Relaxed structures: Im-3m Na(100) on Cmcm Y3Ge4(001)

5 cells of Na(100) on 4 of Y3Ge4(001), with [001] along [100]; the film is strained by +1.7% and −2.8% in the plane and +1.0% along its normal. The learned potential PET-MAD placed the film on the substrate, for up to three pairs of terminations. DFT then relaxed up to 6 Å on each side of the interface, with the rest of the substrate held and the rest of the film rigid, and the same atoms of each slab alone.

The interface (Ge32Na30Y24), relaxed in r2SCAN+rVV10:
86
Lattice="4.0664 0 0 0 21.2669 0 0 0 38.4" pbc="T T F"
Y 2.035 1.813 6.838
Ge 4.063 3.953 6.844
Y 0.002 7.129 6.838
Ge 2.03 9.269 6.844
Y 2.035 12.446 6.838
Ge 4.063 14.586 6.844
Y 0.002 17.763 6.838
Ge 2.03 19.903 6.844
Ge 0.002 2.357 8.869
Y 2.033 4.748 8.898
Ge 2.035 7.674 8.869
Y 0 10.065 8.898
Ge 0.002 12.99 8.869
Y 2.033 15.382 8.898
Ge 2.035 18.307 8.869
Y 0 20.699 8.898
Ge 4.066 4.021 10.927
Ge 2.032 9.338 10.927
Ge 4.066 14.655 10.927
Ge 2.032 19.972 10.927
Y 2.034 1.777 11.075
Y 0.001 7.093 11.075
Y 2.034 12.41 11.075
Y 0.001 17.727 11.075
Ge 0 0 12.458
Ge 2.033 5.317 12.458
Ge 0 10.633 12.458
Ge 2.033 15.95 12.458
Y 0 3.515 13.831
Y 2.033 8.832 13.831
Y 0 14.148 13.831
Y 2.033 19.465 13.831
Ge 2.033 1.276 14.006
Ge 0 6.592 14.006
Ge 2.033 11.909 14.006
Ge 0 17.226 14.006
Y 0.002 0.47 15.974
Ge 2.034 2.898 15.992
Y 2.033 5.785 15.972
Ge 0.001 8.228 16.012
Y 0.002 11.116 15.994
Ge 2.034 13.553 16.011
Y 2.034 16.443 16.011
Ge 0.001 18.853 16.007
Ge 2.038 1.238 18.058
Y 0.002 3.505 18.095
Ge 4.064 6.566 18.055
Y 2.033 8.827 18.149
Ge 2.039 11.907 18.073
Y 0.004 14.189 18.126
Ge 0.003 17.231 18.123
Y 2.034 19.494 18.102
Ge 2.028 5.441 19.297
Ge 0.008 0.256 19.396
Ge 0.01 10.907 19.405
Ge 2.038 16.224 19.48
Na 2.071 2.242 20.84
Na 2.049 13.118 20.798
Na 4.051 18.572 20.864
Na 4.043 6.929 20.961
Na 2.076 9.988 21.592
Na 0.026 15.722 22.003
Na 0.08 0.117 22.661
Na 0.112 4.184 23.015
Na 0.047 12.337 23.494
Na 0.11 8.306 23.911
Na 2.098 18.71 24.602
Na 2.129 1.897 25.144
Na 2.091 14.836 25.096
Na 2.133 5.946 25.399
Na 2.117 10.484 25.609
Na 0.084 4.009 27.47
Na 0.084 8.262 27.47
Na 0.084 12.515 27.47
Na 0.084 16.769 27.47
Na 0.084 21.022 27.47
Na 2.114 1.883 29.549
Na 2.114 6.137 29.549
Na 2.114 10.39 29.549
Na 2.114 14.643 29.549
Na 2.114 18.897 29.549
Na 0.083 4.012 31.728
Na 0.083 8.265 31.728
Na 0.083 12.519 31.728
Na 0.083 16.772 31.728
Na 0.083 21.026 31.728

The strained slab of Im-3m Na(100) alone (Na30), relaxed in r2SCAN+rVV10:
30
Lattice="4.0664 0 0 0 21.2669 0 0 0 24" pbc="T T F"
Na 2.124 1.892 6.7
Na 2.111 6.136 6.713
Na 2.136 10.388 6.69
Na 2.105 14.663 6.718
Na 2.114 18.919 6.721
Na 0.092 4.003 8.89
Na 0.091 8.278 8.882
Na 0.085 12.51 8.869
Na 0.081 16.787 8.896
Na 0.09 21.045 8.898
Na 2.123 1.891 10.981
Na 2.127 6.145 10.958
Na 2.125 10.397 10.965
Na 2.116 14.642 10.953
Na 2.12 18.908 10.968
Na 0.091 4.019 13.052
Na 0.091 8.272 13.052
Na 0.091 12.526 13.052
Na 0.091 16.779 13.052
Na 0.091 21.032 13.052
Na 2.122 1.894 15.131
Na 2.122 6.147 15.131
Na 2.122 10.4 15.131
Na 2.122 14.654 15.131
Na 2.122 18.907 15.131
Na 0.091 4.022 17.31
Na 0.091 8.276 17.31
Na 0.091 12.529 17.31
Na 0.091 16.782 17.31
Na 0.091 21.036 17.31

The interface (Ge32Na30Y24), relaxed in r2SCAN+rVV10:
86
Lattice="4.0664 0 0 0 21.2669 0 0 0 38.4" pbc="T T F"
Ge 0.001 2.484 6.665
Y 2.033 4.714 6.732
Ge 2.034 7.801 6.665
Y 0 10.031 6.732
Ge 0.001 13.118 6.665
Y 2.033 15.347 6.732
Ge 2.034 18.434 6.665
Y 0 20.664 6.732
Ge 4.065 3.986 8.719
Ge 2.032 9.303 8.719
Ge 4.065 14.62 8.719
Ge 2.032 19.936 8.719
Y 2.034 1.742 8.887
Y 0.001 7.059 8.887
Y 2.034 12.376 8.887
Y 0.001 17.692 8.887
Ge 2.033 5.274 10.239
Ge 0 10.59 10.239
Ge 2.033 15.907 10.239
Ge 0 21.224 10.239
Y 0 3.515 11.651
Y 2.033 8.832 11.651
Y 0 14.148 11.651
Y 2.033 19.465 11.651
Ge 2.033 1.276 11.825
Ge 0 6.592 11.825
Ge 2.033 11.909 11.825
Ge 0 17.226 11.825
Y 0 0.484 13.829
Ge 2.033 2.901 13.829
Y 2.033 5.801 13.829
Ge 0 8.218 13.829
Y 0 11.118 13.829
Ge 2.033 13.535 13.829
Y 2.033 16.435 13.829
Ge 0 18.851 13.829
Ge 2.033 1.259 15.773
Ge 0 6.569 15.779
Ge 2.034 11.905 15.77
Ge 0 17.201 15.752
Y 0.001 3.488 16.041
Y 2.034 8.808 15.995
Y 2.033 19.443 16.005
Y 0.002 14.141 16.053
Ge 0.002 10.175 17.773
Ge 2.037 4.748 17.945
Ge 4.066 20.681 17.913
Ge 2.038 15.35 17.995
Y 0.003 17.491 18.545
Y 2.035 1.503 18.627
Y 0.004 6.883 18.613
Y 2.037 12.242 18.594
Ge 2.035 9.069 19.103
Ge 0.004 3.603 19.221
Ge 2.031 19.579 19.185
Ge 0.007 14.35 19.371
Na 4.064 10.457 20.844
Na 2.044 4.741 21.02
Na 2.058 15.957 21.074
Na 4.052 20.444 21.141
Na 2.07 7.937 21.844
Na 0.029 2.26 22.264
Na 0.054 13.481 22.419
Na 0.123 17.963 23.381
Na 0.046 5.712 23.712
Na 0.096 9.859 24.072
Na 2.116 20.781 24.826
Na 2.142 15.807 25.24
Na 2.091 3.259 25.342
Na 2.115 12.239 25.393
Na 2.112 7.607 25.78
Na 0.081 1.263 27.643
Na 0.081 5.516 27.643
Na 0.081 9.77 27.643
Na 0.081 14.023 27.643
Na 0.081 18.277 27.643
Na 2.112 3.391 29.721
Na 2.112 7.644 29.721
Na 2.112 11.898 29.721
Na 2.112 16.151 29.721
Na 2.112 20.405 29.721
Na 0.081 1.266 31.901
Na 0.081 5.52 31.901
Na 0.081 9.773 31.901
Na 0.081 14.026 31.901
Na 0.081 18.28 31.901

The interface (Ge32Na30Y24), relaxed in r2SCAN+rVV10:
86
Lattice="4.0664 0 0 0 21.2669 0 0 0 38.4" pbc="T T F"
Ge 2.034 4.736 6.622
Ge 0.001 10.053 6.622
Ge 2.034 15.37 6.622
Ge 0.001 20.686 6.622
Y 2.034 1.754 7.723
Y 0.001 7.071 7.723
Y 2.034 12.387 7.723
Y 0.001 17.704 7.723
Ge 4.062 4.052 7.962
Ge 2.029 9.369 7.962
Ge 4.062 14.686 7.962
Ge 2.029 20.003 7.962
Ge 0.003 2.366 9.884
Ge 2.036 7.683 9.884
Ge 0.003 13 9.884
Ge 2.036 18.317 9.884
Y 2.032 4.817 9.982
Y 4.065 10.134 9.982
Y 2.032 15.45 9.982
Y 4.065 20.767 9.982
Ge 0 4.041 11.935
Ge 2.033 9.358 11.935
Ge 0 14.674 11.935
Ge 2.033 19.991 11.935
Y 2.033 1.802 12.11
Y 0 7.119 12.11
Y 2.033 12.435 12.11
Y 0 17.752 12.11
Ge 0 0 13.483
Ge 2.033 5.317 13.483
Ge 0 10.633 13.483
Ge 2.033 15.95 13.483
Y 0 14.111 14.848
Y 2.033 19.43 14.847
Y 4.066 3.479 14.86
Y 2.032 8.797 14.852
Ge 2.032 1.243 15.02
Ge 4.066 6.561 15.016
Ge 2.033 11.883 15.014
Ge 0.001 17.195 15.001
Y 4.064 0.499 17.042
Y 2.032 5.817 17.045
Ge 4.065 8.238 17.044
Y 4.065 11.151 17.038
Y 2.035 16.455 17.02
Ge 0.001 18.863 17.029
Ge 2.031 2.909 17.056
Ge 2.032 13.558 17.056
Ge 0.004 17.236 19.046
Y 2.034 19.403 19.041
Ge 2.029 1.242 19.121
Y 4.064 3.409 19.079
Ge 4.064 6.615 19.069
Y 2.031 8.82 19.057
Ge 2.031 11.948 19.056
Y 4.065 14.151 19.096
Na 2.03 5.619 20.923
Na 4.056 0.282 21.132
Na 4.061 11.287 21.086
Na 2.048 16.671 21.186
Na 4.063 7.974 22.005
Na 2.019 2.592 22.567
Na 2.013 13.8 22.676
Na 1.974 19.376 23.243
Na 2.024 10.213 23.739
Na 2.031 6.01 24.184
Na 4.038 16.567 24.961
Na 4.02 0.054 25.363
Na 4.057 3.649 25.585
Na 4.049 12.587 25.564
Na 4.053 8.3 25.88
Na 2.012 1.867 27.778
Na 2.012 6.12 27.778
Na 2.012 10.374 27.778
Na 2.012 14.627 27.778
Na 2.012 18.881 27.778
Na 4.043 3.995 29.857
Na 4.043 8.248 29.857
Na 4.043 12.502 29.857
Na 4.043 16.755 29.857
Na 4.043 21.009 29.857
Na 2.012 1.87 32.036
Na 2.012 6.124 32.036
Na 2.012 10.377 32.036
Na 2.012 14.63 32.036
Na 2.012 18.884 32.036
